Relaxed structures from a DFT study of Ni(iPr-dad) adsorbed on Ni/Si-terminated NiSi(111)

They can include metastable forms and reference structures, such as a clean host or a free molecule. Learned potentials proposed many of the starting structures, and made any amorphous part.

A slab (C8H16N2Ni57Si64), relaxed in rev-vdW-DF2 with the first 68 atoms held:
147
Lattice="12.7812 0 0 -2.3901 12.0786 0 0 0 27.5" pbc="T T F"
Si 12.391 1.375 6
Si 5.402 4.395 6
Si 11.195 7.415 6
Si 4.207 10.434 6
Ni 7.761 0.351 6.214
Ni 0.773 3.371 6.214
Ni 6.566 6.391 6.214
Ni -0.422 9.41 6.214
Si 2.795 2.331 6.349
Si 8.588 5.351 6.349
Si 1.6 8.37 6.349
Si 7.393 11.39 6.349
Si 8.068 2.721 6.425
Si 1.08 5.741 6.425
Si 6.873 8.76 6.425
Si -0.115 11.78 6.425
Ni 10.09 1.681 6.56
Ni 3.102 4.701 6.56
Ni 8.895 7.721 6.56
Ni 1.907 10.74 6.56
Si 5.46 0.657 6.774
Si 11.253 3.677 6.774
Si 4.265 6.697 6.774
Si 10.058 9.716 6.774
Ni 4.741 2.824 7.511
Ni 10.534 5.844 7.511
Ni 3.546 8.863 7.511
Ni 9.339 11.883 7.511
Ni 1.213 1.257 7.78
Ni 7.007 4.277 7.78
Ni 0.018 7.296 7.78
Ni 5.811 10.316 7.78
Si 7.483 0.404 8.517
Si 0.494 3.424 8.517
Si 6.288 6.443 8.517
Si -0.701 9.463 8.517
Ni 8.646 2.4 8.731
Ni 1.658 5.42 8.731
Ni 7.451 8.439 8.731
Ni 0.463 11.459 8.731
Si 10.668 1.36 8.866
Si 3.16 1.75 8.942
Si 3.68 4.379 8.866
Si 8.953 4.77 8.942
Si 9.473 7.399 8.866
Si 1.965 7.789 8.942
Si 2.485 10.419 8.866
Si 7.758 10.809 8.942
Ni 5.182 0.71 9.077
Ni 10.975 3.73 9.077
Ni 3.987 6.749 9.077
Ni 9.78 9.769 9.077
Si 6.345 2.706 9.291
Si -0.643 5.725 9.291
Si 5.15 8.745 9.291
Si -1.838 11.765 9.291
Ni -0.167 1.853 10.028
Ni 5.627 4.873 10.028
Ni -1.362 7.892 10.028
Ni 4.432 10.912 10.028
Ni 9.087 0.286 10.296
Ni 2.099 3.305 10.296
Ni 7.892 6.325 10.296
Ni 0.903 9.345 10.296
Si 8.368 2.453 11.033
Si 1.38 5.472 11.033
Si 7.173 8.492 11.033
Si 0.185 11.512 11.033
Ni 3.731 1.429 11.247
Ni 9.509 4.465 11.238
Ni 2.543 7.459 11.23
Ni 8.32 10.486 11.237
Si 5.751 0.361 11.433
Si 11.526 3.39 11.406
Si 4.031 3.795 11.447
Si 4.569 6.416 11.398
Si 10.336 9.428 11.413
Si 11.023 0.77 11.469
Si 9.83 6.831 11.463
Si 2.846 9.825 11.48
Ni 6.049 2.732 11.574
Ni -0.934 5.765 11.572
Ni 4.87 8.781 11.587
Ni -2.13 11.801 11.575
Si 1.435 1.724 11.788
Si 7.215 4.737 11.82
Si 0.253 7.758 11.788
Si 6.025 10.802 11.789
Ni 0.688 3.897 12.528
Ni -0.497 9.935 12.522
Ni 7.672 0.929 12.607
Ni 6.504 6.934 12.597
Ni 9.953 2.328 12.79
Ni 2.945 5.325 12.837
Ni 1.735 11.355 12.839
Ni 8.747 8.383 12.855
Si 3.382 1.324 13.636
Si 9.239 4.436 13.599
Si 2.211 7.376 13.628
Si 7.962 10.425 13.622
Ni 11.485 0.431 13.699
Ni 4.464 3.446 13.675
Ni 10.315 6.505 13.692
Ni 3.31 9.483 13.715
Si -0.566 5.329 13.944
Si 4.903 5.819 13.915
Si -1.76 11.364 13.939
Ni 1.031 1.571 13.978
Si 6.319 2.277 13.996
Si 11.885 2.812 14.031
Ni -0.144 7.616 13.977
Si 5.265 8.395 13.959
Si 10.714 8.867 14.01
Ni 5.633 10.675 13.969
Si 3.665 11.851 14.022
Ni 6.856 4.666 14.09
Si 2.258 3.5 14.233
Si 1.085 9.539 14.232
Si 9.288 0.538 14.306
Si 8.11 6.662 14.304
Ni 8.422 2.586 14.725
C 7.058 5.248 16.047
N 7.734 6.558 15.987
H 8.489 9.22 16.268
H 6.054 5.377 16.51
N 8.289 3.138 16.558
H 6.791 8.989 16.758
C 7.779 4.264 16.918
H 10.238 7.45 16.865
H 7.607 0.601 16.954
C 7.834 8.793 17.045
H 9.784 1.807 17.057
C 8.096 7.296 17.204
C 8.911 2.236 17.575
C 9.55 7.04 17.621
H 9.764 5.965 17.707
C 7.924 1.107 17.877
H 7.852 4.543 17.981
H 7.421 6.917 17.997
H 8.049 9.321 17.987
H 7.03 1.508 18.382
H 8.395 0.363 18.536
H 10.055 3.778 18.618
H 9.772 7.519 18.587
C 9.403 2.921 18.846
H 9.995 2.196 19.422
H 8.581 3.261 19.493

A slab (C8H16N2Ni57Si64), relaxed in rev-vdW-DF2 with the first 68 atoms held:
147
Lattice="12.7812 0 0 -2.3901 12.0786 0 0 0 27.5" pbc="T T F"
Si 12.391 1.375 6
Si 5.402 4.395 6
Si 11.195 7.415 6
Si 4.207 10.434 6
Ni 7.761 0.351 6.214
Ni 0.773 3.371 6.214
Ni 6.566 6.391 6.214
Ni -0.422 9.41 6.214
Si 2.795 2.331 6.349
Si 8.588 5.351 6.349
Si 1.6 8.37 6.349
Si 7.393 11.39 6.349
Si 8.068 2.721 6.425
Si 1.08 5.741 6.425
Si 6.873 8.76 6.425
Si -0.115 11.78 6.425
Ni 10.09 1.681 6.56
Ni 3.102 4.701 6.56
Ni 8.895 7.721 6.56
Ni 1.907 10.74 6.56
Si 5.46 0.657 6.774
Si 11.253 3.677 6.774
Si 4.265 6.697 6.774
Si 10.058 9.716 6.774
Ni 4.741 2.824 7.511
Ni 10.534 5.844 7.511
Ni 3.546 8.863 7.511
Ni 9.339 11.883 7.511
Ni 1.213 1.257 7.78
Ni 7.007 4.277 7.78
Ni 0.018 7.296 7.78
Ni 5.811 10.316 7.78
Si 7.483 0.404 8.517
Si 0.494 3.424 8.517
Si 6.288 6.443 8.517
Si -0.701 9.463 8.517
Ni 8.646 2.4 8.731
Ni 1.658 5.42 8.731
Ni 7.451 8.439 8.731
Ni 0.463 11.459 8.731
Si 10.668 1.36 8.866
Si 3.16 1.75 8.942
Si 3.68 4.379 8.866
Si 8.953 4.77 8.942
Si 9.473 7.399 8.866
Si 1.965 7.789 8.942
Si 2.485 10.419 8.866
Si 7.758 10.809 8.942
Ni 5.182 0.71 9.077
Ni 10.975 3.73 9.077
Ni 3.987 6.749 9.077
Ni 9.78 9.769 9.077
Si 6.345 2.706 9.291
Si -0.643 5.725 9.291
Si 5.15 8.745 9.291
Si -1.838 11.765 9.291
Ni -0.167 1.853 10.028
Ni 5.627 4.873 10.028
Ni -1.362 7.892 10.028
Ni 4.432 10.912 10.028
Ni 9.087 0.286 10.296
Ni 2.099 3.305 10.296
Ni 7.892 6.325 10.296
Ni 0.903 9.345 10.296
Si 8.368 2.453 11.033
Si 1.38 5.472 11.033
Si 7.173 8.492 11.033
Si 0.185 11.512 11.033
Ni 3.731 1.429 11.247
Ni 9.509 4.466 11.239
Ni 2.543 7.459 11.231
Ni 8.32 10.486 11.236
Si 5.752 0.361 11.434
Si 11.525 3.391 11.406
Si 4.032 3.795 11.447
Si 4.568 6.416 11.398
Si 10.336 9.428 11.413
Si 11.023 0.77 11.469
Si 9.829 6.832 11.465
Si 2.846 9.826 11.48
Ni 6.049 2.732 11.574
Ni -0.934 5.765 11.572
Ni 4.869 8.782 11.586
Ni -2.13 11.801 11.575
Si 1.435 1.724 11.788
Si 7.215 4.738 11.821
Si 0.252 7.758 11.788
Si 6.025 10.803 11.788
Ni 0.687 3.898 12.528
Ni -0.498 9.936 12.523
Ni 7.672 0.93 12.608
Ni 6.504 6.934 12.595
Ni 9.953 2.328 12.79
Ni 2.945 5.325 12.837
Ni 1.735 11.355 12.84
Ni 8.746 8.385 12.856
Si 3.382 1.324 13.637
Si 9.238 4.438 13.6
Si 2.21 7.376 13.628
Si 7.962 10.426 13.621
Ni 11.484 0.432 13.699
Ni 4.465 3.446 13.675
Ni 10.312 6.507 13.696
Ni 3.309 9.483 13.715
Si -0.569 5.33 13.944
Si 4.904 5.819 13.915
Si -1.76 11.366 13.939
Ni 1.031 1.572 13.978
Si 6.321 2.279 13.998
Si 11.885 2.814 14.031
Ni -0.146 7.617 13.977
Si 5.263 8.394 13.955
Si 10.712 8.868 14.012
Ni 5.632 10.675 13.966
Si 3.665 11.852 14.023
Ni 6.858 4.668 14.093
Si 2.258 3.501 14.232
Si 1.084 9.54 14.231
Si 9.287 0.537 14.308
Si 8.106 6.669 14.309
Ni 8.423 2.586 14.726
C 7.066 5.251 16.048
N 7.72 6.573 15.99
H 8.296 9.282 16.277
H 6.062 5.357 16.514
N 8.325 3.156 16.558
H 6.617 8.94 16.766
C 7.818 4.285 16.913
H 10.159 7.625 16.879
H 7.695 0.616 16.998
H 9.856 1.858 17.036
C 7.671 8.81 17.054
C 8.029 7.333 17.208
C 8.987 2.278 17.57
C 9.495 7.17 17.63
H 9.776 6.11 17.716
C 8.029 1.135 17.909
H 7.925 4.585 17.968
H 7.379 6.909 17.998
H 7.85 9.348 17.997
H 7.143 1.524 18.435
H 8.53 0.404 18.559
H 10.139 3.842 18.571
H 9.681 7.661 18.598
C 9.496 2.985 18.822
H 10.098 2.271 19.401
H 8.681 3.329 19.477

A slab (C8H16N2Ni57Si64), relaxed in rev-vdW-DF2 with the first 68 atoms held:
147
Lattice="12.7812 0 0 -2.3901 12.0786 0 0 0 27.5" pbc="T T F"
Si 12.391 1.375 6
Si 5.402 4.395 6
Si 11.195 7.415 6
Si 4.207 10.434 6
Ni 7.761 0.351 6.214
Ni 0.773 3.371 6.214
Ni 6.566 6.391 6.214
Ni -0.422 9.41 6.214
Si 2.795 2.331 6.349
Si 8.588 5.351 6.349
Si 1.6 8.37 6.349
Si 7.393 11.39 6.349
Si 8.068 2.721 6.425
Si 1.08 5.741 6.425
Si 6.873 8.76 6.425
Si -0.115 11.78 6.425
Ni 10.09 1.681 6.56
Ni 3.102 4.701 6.56
Ni 8.895 7.721 6.56
Ni 1.907 10.74 6.56
Si 5.46 0.657 6.774
Si 11.253 3.677 6.774
Si 4.265 6.697 6.774
Si 10.058 9.716 6.774
Ni 4.741 2.824 7.511
Ni 10.534 5.844 7.511
Ni 3.546 8.863 7.511
Ni 9.339 11.883 7.511
Ni 1.213 1.257 7.78
Ni 7.007 4.277 7.78
Ni 0.018 7.296 7.78
Ni 5.811 10.316 7.78
Si 7.483 0.404 8.517
Si 0.494 3.424 8.517
Si 6.288 6.443 8.517
Si -0.701 9.463 8.517
Ni 8.646 2.4 8.731
Ni 1.658 5.42 8.731
Ni 7.451 8.439 8.731
Ni 0.463 11.459 8.731
Si 10.668 1.36 8.866
Si 3.16 1.75 8.942
Si 3.68 4.379 8.866
Si 8.953 4.77 8.942
Si 9.473 7.399 8.866
Si 1.965 7.789 8.942
Si 2.485 10.419 8.866
Si 7.758 10.809 8.942
Ni 5.182 0.71 9.077
Ni 10.975 3.73 9.077
Ni 3.987 6.749 9.077
Ni 9.78 9.769 9.077
Si 6.345 2.706 9.291
Si -0.643 5.725 9.291
Si 5.15 8.745 9.291
Si -1.838 11.765 9.291
Ni -0.167 1.853 10.028
Ni 5.627 4.873 10.028
Ni -1.362 7.892 10.028
Ni 4.432 10.912 10.028
Ni 9.087 0.286 10.296
Ni 2.099 3.305 10.296
Ni 7.892 6.325 10.296
Ni 0.903 9.345 10.296
Si 8.368 2.453 11.033
Si 1.38 5.472 11.033
Si 7.173 8.492 11.033
Si 0.185 11.512 11.033
Ni 3.735 1.423 11.206
Ni 9.522 4.44 11.234
Ni 2.533 7.486 11.247
Ni 8.331 10.479 11.218
Si 5.753 0.377 11.406
Si 11.525 3.36 11.416
Si 4.544 6.405 11.418
Si 10.352 9.444 11.411
Si 11.042 0.731 11.535
Si 4.022 3.797 11.498
Si 9.832 6.809 11.456
Si 2.839 9.847 11.468
Ni 6.053 2.749 11.574
Ni -0.935 5.735 11.562
Ni 4.858 8.79 11.582
Ni -2.088 11.798 11.603
Si 1.449 1.733 11.77
Si 7.234 4.747 11.795
Si 0.247 7.747 11.763
Si 6.02 10.795 11.774
Ni 0.687 3.908 12.526
Ni 6.482 6.927 12.542
Ni 7.686 0.898 12.554
Ni -0.524 9.97 12.645
Ni 8.72 8.316 12.835
Ni 1.746 11.421 12.819
Ni 9.947 2.287 12.865
Ni 2.949 5.376 12.864
Si 7.938 10.436 13.524
Si 3.43 1.415 13.587
Si 9.182 4.329 13.637
Si 2.193 7.447 13.629
Ni 4.506 3.514 13.733
Ni 10.3 6.411 13.664
Ni 3.3 9.536 13.698
Ni 11.581 0.418 13.812
Ni 1.069 1.671 13.937
Si 6.417 2.347 13.949
Si -0.544 5.32 13.939
Ni -0.131 7.594 13.939
Si 5.258 8.41 13.941
Si 10.689 8.708 13.92
Si 11.887 2.809 14.03
Ni 6.832 4.625 13.986
Si 4.904 5.887 14.032
Ni 5.636 10.692 13.968
Si 3.69 11.911 13.996
Si 2.28 3.572 14.246
Si -1.475 11.458 14.218
Si 9.305 0.52 14.276
Si 8.088 6.522 14.251
Si 1.085 9.677 14.258
Ni 9.506 10.182 15.067
N 0.543 10.096 15.872
C -0.468 11.166 15.952
H 2.418 0.06 16.153
H 2.872 8.519 16.413
H 1.347 7.659 16.769
H 7.502 9.937 16.82
N 10.211 10.315 16.833
H 3.024 11.038 16.81
C 2.008 8.477 17.094
C 1.262 9.807 17.138
C -1.44 10.888 17.058
H 9.04 7.903 17.191
C 2.203 10.95 17.538
H 7.882 11.487 17.613
H 1.682 11.918 17.586
C 7.925 10.395 17.731
H 0.486 9.707 17.919
C 9.353 9.912 17.966
H 2.386 8.241 18.1
C 9.428 8.389 18.1
H -1.185 11.167 18.094
H 10.465 8.055 18.25
H 2.641 10.753 18.529
H 7.286 10.106 18.578
H 9.758 10.381 18.883
H 8.823 8.059 18.957

A slab (C8H16N2Ni57Si64), relaxed in rev-vdW-DF2 with the first 68 atoms held:
147
Lattice="12.7812 0 0 -2.3901 12.0786 0 0 0 27.5" pbc="T T F"
Si 12.391 1.375 6
Si 5.402 4.395 6
Si 11.195 7.415 6
Si 4.207 10.434 6
Ni 7.761 0.351 6.214
Ni 0.773 3.371 6.214
Ni 6.566 6.391 6.214
Ni -0.422 9.41 6.214
Si 2.795 2.331 6.349
Si 8.588 5.351 6.349
Si 1.6 8.37 6.349
Si 7.393 11.39 6.349
Si 8.068 2.721 6.425
Si 1.08 5.741 6.425
Si 6.873 8.76 6.425
Si -0.115 11.78 6.425
Ni 10.09 1.681 6.56
Ni 3.102 4.701 6.56
Ni 8.895 7.721 6.56
Ni 1.907 10.74 6.56
Si 5.46 0.657 6.774
Si 11.253 3.677 6.774
Si 4.265 6.697 6.774
Si 10.058 9.716 6.774
Ni 4.741 2.824 7.511
Ni 10.534 5.844 7.511
Ni 3.546 8.863 7.511
Ni 9.339 11.883 7.511
Ni 1.213 1.257 7.78
Ni 7.007 4.277 7.78
Ni 0.018 7.296 7.78
Ni 5.811 10.316 7.78
Si 7.483 0.404 8.517
Si 0.494 3.424 8.517
Si 6.288 6.443 8.517
Si -0.701 9.463 8.517
Ni 8.646 2.4 8.731
Ni 1.658 5.42 8.731
Ni 7.451 8.439 8.731
Ni 0.463 11.459 8.731
Si 10.668 1.36 8.866
Si 3.16 1.75 8.942
Si 3.68 4.379 8.866
Si 8.953 4.77 8.942
Si 9.473 7.399 8.866
Si 1.965 7.789 8.942
Si 2.485 10.419 8.866
Si 7.758 10.809 8.942
Ni 5.182 0.71 9.077
Ni 10.975 3.73 9.077
Ni 3.987 6.749 9.077
Ni 9.78 9.769 9.077
Si 6.345 2.706 9.291
Si -0.643 5.725 9.291
Si 5.15 8.745 9.291
Si -1.838 11.765 9.291
Ni -0.167 1.853 10.028
Ni 5.627 4.873 10.028
Ni -1.362 7.892 10.028
Ni 4.432 10.912 10.028
Ni 9.087 0.286 10.296
Ni 2.099 3.305 10.296
Ni 7.892 6.325 10.296
Ni 0.903 9.345 10.296
Si 8.368 2.453 11.033
Si 1.38 5.472 11.033
Si 7.173 8.492 11.033
Si 0.185 11.512 11.033
Ni 3.734 1.422 11.206
Ni 9.522 4.44 11.234
Ni 2.534 7.485 11.247
Ni 8.331 10.479 11.219
Si 5.753 0.377 11.406
Si 11.525 3.36 11.415
Si 4.544 6.405 11.418
Si 10.351 9.443 11.411
Si 11.042 0.731 11.535
Si 4.022 3.796 11.498
Si 9.832 6.809 11.456
Si 2.839 9.847 11.468
Ni 6.053 2.749 11.574
Ni -0.935 5.735 11.562
Ni 4.858 8.789 11.582
Ni -2.088 11.798 11.602
Si 1.449 1.733 11.77
Si 7.234 4.746 11.795
Si 0.247 7.747 11.762
Si 6.02 10.795 11.774
Ni 0.687 3.907 12.525
Ni 6.482 6.927 12.542
Ni 7.686 0.898 12.554
Ni -0.524 9.97 12.643
Ni 8.72 8.316 12.835
Ni 1.746 11.42 12.821
Ni 9.947 2.288 12.864
Ni 2.949 5.375 12.864
Si 7.939 10.435 13.526
Si 3.43 1.415 13.587
Si 9.182 4.329 13.637
Si 2.193 7.446 13.628
Ni 4.506 3.513 13.732
Ni 10.299 6.412 13.664
Ni 3.3 9.535 13.699
Ni 11.582 0.418 13.811
Ni 1.069 1.672 13.937
Si 6.417 2.347 13.949
Si -0.546 5.319 13.939
Ni -0.132 7.592 13.937
Si 5.258 8.409 13.942
Si 10.689 8.71 13.921
Si 11.887 2.809 14.03
Ni 6.832 4.625 13.985
Si 4.904 5.886 14.032
Ni 5.636 10.692 13.969
Si 3.691 11.911 13.997
Si 2.28 3.572 14.246
Si -1.47 11.46 14.217
Si 9.306 0.52 14.274
Si 8.087 6.522 14.251
Si 1.084 9.671 14.255
Ni 9.509 10.187 15.068
N 0.532 10.075 15.869
C -0.462 11.161 15.952
H 2.439 0.048 16.149
H 2.79 8.401 16.418
H 1.227 7.614 16.781
H 7.482 10.087 16.839
N 10.209 10.336 16.835
H 3.061 10.907 16.8
C 1.926 8.403 17.1
C 1.242 9.766 17.135
C -1.438 10.902 17.058
H 8.919 7.979 17.183
C 2.232 10.869 17.524
H 7.947 11.612 17.634
H 1.756 11.861 17.552
C 7.935 10.519 17.748
H 0.463 9.706 17.918
C 9.339 9.963 17.97
H 2.296 8.157 18.107
C 9.339 8.438 18.092
H -1.186 11.194 18.091
H 10.359 8.051 18.23
H 2.655 10.669 18.521
H 7.29 10.259 18.599
H 9.771 10.405 18.888
H 8.725 8.132 18.951

A slab (C8H16N2Ni57Si64), relaxed in rev-vdW-DF2 with the first 68 atoms held:
147
Lattice="12.7812 0 0 -2.3901 12.0786 0 0 0 27.5" pbc="T T F"
Si 12.391 1.375 6
Si 5.402 4.395 6
Si 11.195 7.415 6
Si 4.207 10.434 6
Ni 7.761 0.351 6.214
Ni 0.773 3.371 6.214
Ni 6.566 6.391 6.214
Ni -0.422 9.41 6.214
Si 2.795 2.331 6.349
Si 8.588 5.351 6.349
Si 1.6 8.37 6.349
Si 7.393 11.39 6.349
Si 8.068 2.721 6.425
Si 1.08 5.741 6.425
Si 6.873 8.76 6.425
Si -0.115 11.78 6.425
Ni 10.09 1.681 6.56
Ni 3.102 4.701 6.56
Ni 8.895 7.721 6.56
Ni 1.907 10.74 6.56
Si 5.46 0.657 6.774
Si 11.253 3.677 6.774
Si 4.265 6.697 6.774
Si 10.058 9.716 6.774
Ni 4.741 2.824 7.511
Ni 10.534 5.844 7.511
Ni 3.546 8.863 7.511
Ni 9.339 11.883 7.511
Ni 1.213 1.257 7.78
Ni 7.007 4.277 7.78
Ni 0.018 7.296 7.78
Ni 5.811 10.316 7.78
Si 7.483 0.404 8.517
Si 0.494 3.424 8.517
Si 6.288 6.443 8.517
Si -0.701 9.463 8.517
Ni 8.646 2.4 8.731
Ni 1.658 5.42 8.731
Ni 7.451 8.439 8.731
Ni 0.463 11.459 8.731
Si 10.668 1.36 8.866
Si 3.16 1.75 8.942
Si 3.68 4.379 8.866
Si 8.953 4.77 8.942
Si 9.473 7.399 8.866
Si 1.965 7.789 8.942
Si 2.485 10.419 8.866
Si 7.758 10.809 8.942
Ni 5.182 0.71 9.077
Ni 10.975 3.73 9.077
Ni 3.987 6.749 9.077
Ni 9.78 9.769 9.077
Si 6.345 2.706 9.291
Si -0.643 5.725 9.291
Si 5.15 8.745 9.291
Si -1.838 11.765 9.291
Ni -0.167 1.853 10.028
Ni 5.627 4.873 10.028
Ni -1.362 7.892 10.028
Ni 4.432 10.912 10.028
Ni 9.087 0.286 10.296
Ni 2.099 3.305 10.296
Ni 7.892 6.325 10.296
Ni 0.903 9.345 10.296
Si 8.368 2.453 11.033
Si 1.38 5.472 11.033
Si 7.173 8.492 11.033
Si 0.185 11.512 11.033
Ni 3.728 1.425 11.23
Ni 2.537 7.458 11.218
Ni 9.521 4.472 11.26
Ni 8.314 10.489 11.252
Si 5.739 0.359 11.411
Si 11.532 3.391 11.411
Si 4.545 6.407 11.414
Si 10.331 9.435 11.41
Si 11.02 0.78 11.48
Si 4.024 3.804 11.473
Si 9.833 6.832 11.455
Ni 4.852 8.777 11.54
Si 2.83 9.822 11.492
Ni 6.048 2.74 11.575
Ni -0.928 5.769 11.583
Ni -2.13 11.807 11.574
Si 1.443 1.722 11.786
Si 7.237 4.728 11.754
Si 0.252 7.765 11.784
Si 6.029 10.787 11.804
Ni 7.684 0.884 12.541
Ni 0.696 3.903 12.519
Ni -0.492 9.939 12.512
Ni 6.398 6.928 12.72
Ni 9.948 2.333 12.85
Ni 8.739 8.363 12.838
Ni 1.744 11.371 12.847
Ni 2.979 5.354 12.885
Si 3.406 1.329 13.634
Si 2.22 7.418 13.603
Ni 11.511 0.468 13.72
Ni 4.498 3.443 13.695
Si 9.178 4.352 13.659
Ni 10.288 6.45 13.663
Si 8.045 10.489 13.652
Si 5.185 8.515 13.84
Ni 3.264 9.556 13.755
Ni 6.839 4.551 13.918
Si -1.746 11.365 13.94
Ni 1.048 1.57 13.975
Si 6.401 2.294 13.955
Si 11.911 2.831 14.03
Si -0.55 5.331 13.95
Ni -0.145 7.602 13.966
Si 10.729 8.851 13.968
Ni 5.662 10.759 14.026
Si 3.687 11.901 14.025
Si 2.281 3.482 14.179
Si 4.891 5.744 14.16
Si 8.083 6.519 14.232
Si 9.29 0.588 14.257
Si 1.032 9.557 14.277
Ni 7.17 8.744 14.815
H 2.813 5.346 15.791
N 4.679 6.254 15.923
N 7.886 7.184 15.916
H 9.947 7.007 16.064
C 3.437 5.752 16.604
C 6.713 7.625 16.562
H 2.51 7.732 16.643
C 5.417 7.093 16.665
H 9.308 9.379 16.687
C 9.123 7.209 16.773
H 4.346 3.818 17.009
H 8.915 5.098 17.249
C 2.614 6.845 17.286
H 6.935 8.279 17.409
C 9.398 8.562 17.421
C 3.801 4.608 17.547
H 1.606 6.45 17.476
H 4.885 7.521 17.521
C 9.055 6.057 17.77
H 10.429 8.566 17.803
H 2.887 4.168 17.974
H 9.99 6.004 18.346
H 3.032 7.154 18.256
H 8.731 8.774 18.27
H 4.434 4.971 18.372
H 8.222 6.194 18.477
